Relaxed surfaces of ZnSiO3 (Pbca)

Miller indices refer to the conventional cell with roughly a = 5.3 Å, b = 18.2 Å, c = 9.1 Å. A slab's termination, or an adsorbate's site, needn't be the most stable one. Unless it was free, the lattice is the bulk crystal's, which may come from another functional.

A (001) slab (48 O, 16 Si and 16 Zn atoms), relaxed in r2SCAN with the first 32 atoms held:
80
Lattice="5.2947 0 0 0 18.2027 0 0 0 23.411" pbc="T T F"
O 1.17 1.135 10.226
O 3.163 3.371 10.176
Si 3.151 5.003 10.194
Si 1.49 8.605 10.178
O 1.477 10.236 10.226
O 4.779 12.473 10.176
Si 4.791 14.104 10.194
Si 1.158 17.707 10.178
Zn 4.841 2.297 10.404
Zn 3.101 11.398 10.404
Zn 2.177 2.252 11.569
O 1.119 7.873 11.568
Zn 0.471 11.354 11.569
O 1.528 16.975 11.568
O 3.301 5.676 11.654
O 4.642 14.777 11.654
O 3.767 1.228 11.843
O 0.653 3.425 11.757
Zn 4.824 6.849 11.842
O 4.175 10.329 11.843
O 1.994 12.527 11.757
Zn 3.118 15.95 11.842
Zn 2.194 6.804 13.007
Zn 0.454 15.906 13.007
Si 4.137 0.496 13.233
Si 0.503 4.098 13.217
O 0.516 5.73 13.235
O 3.818 7.967 13.185
Si 3.805 9.597 13.233
Si 2.144 13.2 13.217
O 2.132 14.831 13.235
O 4.124 17.068 13.185
O 0.901 5.626 7.175
O 1.747 14.727 7.175
Zn 2.221 6.839 7.302
O 3.599 7.982 7.274
Zn 0.427 15.941 7.302
O 4.343 17.083 7.274
O 3.713 1.196 8.608
O 0.617 3.315 8.631
Si 0.562 4.934 8.59
Si 4.136 8.683 8.619
O 4.229 10.297 8.608
O 2.03 12.417 8.631
Si 2.085 14.035 8.59
Si 3.806 17.784 8.619
Zn 2.166 2.248 8.709
Zn 0.481 11.35 8.709
O 0.373 8.161 9.045
O 2.274 17.263 9.045
O 4.413 5.427 9.226
O 3.529 14.529 9.226
O 1.749 5.529 9.581
O 0.899 14.63 9.581
O 3.035 8.217 9.783
O 4.907 17.318 9.783
O 0.388 0.885 13.628
O 2.259 9.986 13.628
O 4.396 3.573 13.83
O 3.546 12.674 13.83
O 1.765 3.674 14.185
O 0.882 12.775 14.185
O 3.02 0.94 14.366
O 4.922 10.041 14.366
Zn 4.814 6.853 14.702
Zn 3.128 15.954 14.702
Si 1.489 0.419 14.792
Si 3.209 4.167 14.821
O 3.264 5.786 14.78
O 1.066 7.906 14.803
Si 1.158 9.52 14.792
Si 4.733 13.269 14.821
O 4.678 14.887 14.78
O 1.581 17.007 14.803
O 0.951 1.119 16.137
Zn 4.868 2.262 16.109
O 1.696 10.221 16.137
Zn 3.074 11.363 16.109
O 3.548 3.475 16.236
O 4.394 12.577 16.236

A (001) slab with OH added as an adsorbate (1 H, 49 O, 16 Si and 16 Zn atoms, net moment 1 μB), relaxed in r2SCAN with the first 48 atoms held:
82
Lattice="5.2947 0 0 0 18.2027 0 0 0 23.411" pbc="T T F"
O 0.901 5.626 5.925
O 1.747 14.727 5.925
O 3.599 7.982 6.024
O 4.343 17.083 6.024
Zn 2.221 6.839 6.052
Zn 0.427 15.941 6.052
Si 0.562 4.934 7.34
Si 2.085 14.035 7.34
O 3.713 1.196 7.358
O 0.617 3.315 7.381
Si 4.136 8.683 7.369
O 4.229 10.297 7.358
O 2.03 12.417 7.381
Si 3.806 17.784 7.369
Zn 2.166 2.248 7.459
Zn 0.481 11.35 7.459
O 0.373 8.161 7.795
O 2.274 17.263 7.795
O 4.413 5.427 7.976
O 3.529 14.529 7.976
O 1.749 5.529 8.331
O 0.899 14.63 8.331
O 3.035 8.217 8.533
O 4.907 17.318 8.533
O 3.163 3.371 8.926
Si 3.151 5.003 8.944
Si 1.49 8.605 8.928
O 4.779 12.473 8.926
Si 4.791 14.104 8.944
Si 1.158 17.707 8.928
O 1.17 1.135 8.976
O 1.477 10.236 8.976
Zn 4.841 2.297 9.154
Zn 3.101 11.398 9.154
Zn 2.177 2.252 10.319
O 1.119 7.873 10.318
Zn 0.471 11.354 10.319
O 1.528 16.975 10.318
O 3.301 5.676 10.404
O 4.642 14.777 10.404
O 0.653 3.425 10.507
O 1.994 12.527 10.507
O 3.767 1.228 10.593
Zn 4.824 6.849 10.592
O 4.175 10.329 10.593
Zn 3.118 15.95 10.592
Zn 2.194 6.804 11.757
Zn 0.454 15.906 11.757
O 3.817 7.947 11.946
O 2.094 14.845 11.912
O 4.132 17.095 11.911
Si 4.158 0.515 11.96
Si 0.602 4.068 11.988
O 0.566 5.703 11.954
Si 3.793 9.599 11.983
Si 2.078 13.231 11.964
O 0.391 0.914 12.372
O 2.244 9.978 12.355
O 4.553 3.522 12.687
O 3.449 12.698 12.653
O 1.93 3.654 12.84
O 0.789 12.797 12.889
O 3.009 0.993 13.066
O 4.91 10.023 13.122
Si 1.493 0.443 13.509
Zn 4.862 6.789 13.479
O 1.089 7.889 13.523
Si 1.155 9.51 13.528
O 4.664 14.93 13.547
O 1.597 17.038 13.533
Si 3.321 4.038 13.632
Si 4.675 13.312 13.578
Zn 3.338 16.273 13.698
O 3.417 5.644 13.774
Zn 3.063 11.389 14.83
O 0.98 1.174 14.869
Zn 4.372 1.48 14.899
O 1.702 10.217 14.864
O 3.494 3.115 14.97
O 4.379 12.611 15.005
O 4.135 17.737 14.999
H 4.925 17.36 15.409

A (001) slab (48 O, 16 Si and 16 Zn atoms), relaxed in r2SCAN with the first 48 atoms held:
80
Lattice="5.2947 0 0 0 18.2027 0 0 0 23.411" pbc="T T F"
O 0.901 5.626 5.925
O 1.747 14.727 5.925
O 3.599 7.982 6.024
O 4.343 17.083 6.024
Zn 2.221 6.839 6.052
Zn 0.427 15.941 6.052
Si 0.562 4.934 7.34
Si 2.085 14.035 7.34
O 3.713 1.196 7.358
O 0.617 3.315 7.381
Si 4.136 8.683 7.369
O 4.229 10.297 7.358
O 2.03 12.417 7.381
Si 3.806 17.784 7.369
Zn 2.166 2.248 7.459
Zn 0.481 11.35 7.459
O 0.373 8.161 7.795
O 2.274 17.263 7.795
O 4.413 5.427 7.976
O 3.529 14.529 7.976
O 1.749 5.529 8.331
O 0.899 14.63 8.331
O 3.035 8.217 8.533
O 4.907 17.318 8.533
O 3.163 3.371 8.926
Si 3.151 5.003 8.944
Si 1.49 8.605 8.928
O 4.779 12.473 8.926
Si 4.791 14.104 8.944
Si 1.158 17.707 8.928
O 1.17 1.135 8.976
O 1.477 10.236 8.976
Zn 4.841 2.297 9.154
Zn 3.101 11.398 9.154
Zn 2.177 2.252 10.319
O 1.119 7.873 10.318
Zn 0.471 11.354 10.319
O 1.528 16.975 10.318
O 3.301 5.676 10.404
O 4.642 14.777 10.404
O 0.653 3.425 10.507
O 1.994 12.527 10.507
O 3.767 1.228 10.593
Zn 4.824 6.849 10.592
O 4.175 10.329 10.593
Zn 3.118 15.95 10.592
Zn 2.194 6.804 11.757
Zn 0.454 15.906 11.757
O 0.54 5.717 11.943
O 3.813 7.987 11.914
O 2.107 14.818 11.943
O 4.129 17.088 11.914
Si 4.161 0.523 11.987
Si 0.55 4.086 11.974
Si 3.782 9.624 11.988
Si 2.098 13.187 11.974
O 0.415 0.906 12.368
O 2.233 10.006 12.368
O 4.459 3.566 12.63
O 3.483 12.666 12.631
O 1.823 3.67 12.919
O 0.824 12.771 12.918
O 3.047 0.949 13.133
O 4.895 10.05 13.133
Zn 4.822 6.863 13.424
Zn 3.121 15.964 13.423
Si 1.507 0.43 13.539
O 3.29 5.788 13.528
O 1.066 7.916 13.537
Si 1.141 9.532 13.539
O 4.653 14.889 13.526
O 1.582 17.017 13.536
Si 3.25 4.17 13.584
Si 4.693 13.271 13.584
O 0.961 1.122 14.884
Zn 4.875 2.263 14.87
O 1.686 10.225 14.883
Zn 3.068 11.366 14.871
O 3.557 3.482 15.008
O 4.385 12.586 15.009

A (001) slab (48 O, 16 Si and 16 Zn atoms), relaxed in HSE06+D4 with the first 48 atoms held:
80
Lattice="5.2947 0 0 0 18.2027 0 0 0 23.411" pbc="T T F"
O 0.901 5.626 5.925
O 1.747 14.727 5.925
O 3.599 7.982 6.024
O 4.343 17.083 6.024
Zn 2.221 6.839 6.052
Zn 0.427 15.941 6.052
Si 0.562 4.934 7.34
Si 2.085 14.035 7.34
O 3.713 1.196 7.358
O 0.617 3.315 7.381
Si 4.136 8.683 7.369
O 4.229 10.297 7.358
O 2.03 12.417 7.381
Si 3.806 17.784 7.369
Zn 2.166 2.248 7.459
Zn 0.481 11.35 7.459
O 0.373 8.161 7.795
O 2.274 17.263 7.795
O 4.413 5.427 7.976
O 3.529 14.529 7.976
O 1.749 5.529 8.331
O 0.899 14.63 8.331
O 3.035 8.217 8.533
O 4.907 17.318 8.533
O 3.163 3.371 8.926
Si 3.151 5.003 8.944
Si 1.49 8.605 8.928
O 4.779 12.473 8.926
Si 4.791 14.104 8.944
Si 1.158 17.707 8.928
O 1.17 1.135 8.976
O 1.477 10.236 8.976
Zn 4.841 2.297 9.154
Zn 3.101 11.398 9.154
Zn 2.177 2.252 10.319
O 1.119 7.873 10.318
Zn 0.471 11.354 10.319
O 1.528 16.975 10.318
O 3.301 5.676 10.404
O 4.642 14.777 10.404
O 0.653 3.425 10.507
O 1.994 12.527 10.507
O 3.767 1.228 10.593
Zn 4.824 6.849 10.592
O 4.175 10.329 10.593
Zn 3.118 15.95 10.592
Zn 2.194 6.804 11.757
Zn 0.454 15.906 11.757
O 0.539 5.716 11.936
O 3.813 7.988 11.907
O 2.108 14.817 11.936
O 4.129 17.089 11.907
Si 4.162 0.519 11.979
Si 0.546 4.089 11.966
Si 3.78 9.621 11.979
Si 2.102 13.19 11.966
O 0.414 0.9 12.357
O 2.233 10.002 12.357
O 4.456 3.569 12.62
O 3.486 12.67 12.62
O 1.819 3.673 12.905
O 0.828 12.774 12.905
O 3.047 0.944 13.12
O 4.895 10.046 13.12
Zn 4.82 6.863 13.418
Zn 3.122 15.964 13.418
Si 1.508 0.428 13.524
O 3.286 5.787 13.517
O 1.064 7.918 13.53
Si 1.139 9.53 13.524
O 4.656 14.888 13.517
O 1.583 17.019 13.53
Si 3.244 4.173 13.568
Si 4.698 13.275 13.568
O 0.963 1.124 14.863
Zn 4.872 2.265 14.855
O 1.684 10.225 14.863
Zn 3.07 11.366 14.855
O 3.553 3.488 14.989
O 4.389 12.589 14.989

A (001) slab with OH added as an adsorbate (1 H, 49 O, 16 Si and 16 Zn atoms, net moment 1 μB), relaxed in HSE06+D4 with the first 48 atoms held:
82
Lattice="5.2947 0 0 0 18.2027 0 0 0 23.411" pbc="T T F"
O 0.901 5.626 5.925
O 1.747 14.727 5.925
O 3.599 7.982 6.024
O 4.343 17.083 6.024
Zn 2.221 6.839 6.052
Zn 0.427 15.941 6.052
Si 0.562 4.934 7.34
Si 2.085 14.035 7.34
O 3.713 1.196 7.358
O 0.617 3.315 7.381
Si 4.136 8.683 7.369
O 4.229 10.297 7.358
O 2.03 12.417 7.381
Si 3.806 17.784 7.369
Zn 2.166 2.248 7.459
Zn 0.481 11.35 7.459
O 0.373 8.161 7.795
O 2.274 17.263 7.795
O 4.413 5.427 7.976
O 3.529 14.529 7.976
O 1.749 5.529 8.331
O 0.899 14.63 8.331
O 3.035 8.217 8.533
O 4.907 17.318 8.533
O 3.163 3.371 8.926
Si 3.151 5.003 8.944
Si 1.49 8.605 8.928
O 4.779 12.473 8.926
Si 4.791 14.104 8.944
Si 1.158 17.707 8.928
O 1.17 1.135 8.976
O 1.477 10.236 8.976
Zn 4.841 2.297 9.154
Zn 3.101 11.398 9.154
Zn 2.177 2.252 10.319
O 1.119 7.873 10.318
Zn 0.471 11.354 10.319
O 1.528 16.975 10.318
O 3.301 5.676 10.404
O 4.642 14.777 10.404
O 0.653 3.425 10.507
O 1.994 12.527 10.507
O 3.767 1.228 10.593
Zn 4.824 6.849 10.592
O 4.175 10.329 10.593
Zn 3.118 15.95 10.592
Zn 2.194 6.804 11.757
Zn 0.454 15.906 11.757
O 0.54 5.715 11.937
O 3.815 7.983 11.912
O 2.115 14.828 11.944
O 4.118 17.092 11.911
Si 4.136 0.518 11.975
Si 0.548 4.084 11.971
Si 3.782 9.614 11.976
Si 2.103 13.201 11.961
O 0.365 0.9 12.416
O 2.237 9.998 12.354
O 4.465 3.566 12.626
O 3.484 12.681 12.622
O 1.845 3.666 12.862
O 0.825 12.779 12.892
O 2.99 0.974 13.07
O 4.898 10.046 13.117
Zn 4.829 6.839 13.425
Zn 3.161 16.004 13.45
Si 1.497 0.414 13.509
O 1.064 7.916 13.525
Si 1.142 9.526 13.52
O 4.673 14.895 13.517
Si 3.251 4.148 13.575
O 3.299 5.765 13.55
Si 4.703 13.28 13.563
O 1.586 17.017 13.554
Zn 3.084 11.36 14.833
O 1.051 1.185 14.893
O 1.691 10.227 14.855
Zn 4.531 1.936 14.959
O 3.488 3.424 14.987
O 4.394 12.597 14.985
O 4.474 18.195 15.228
H 5.073 17.851 15.899
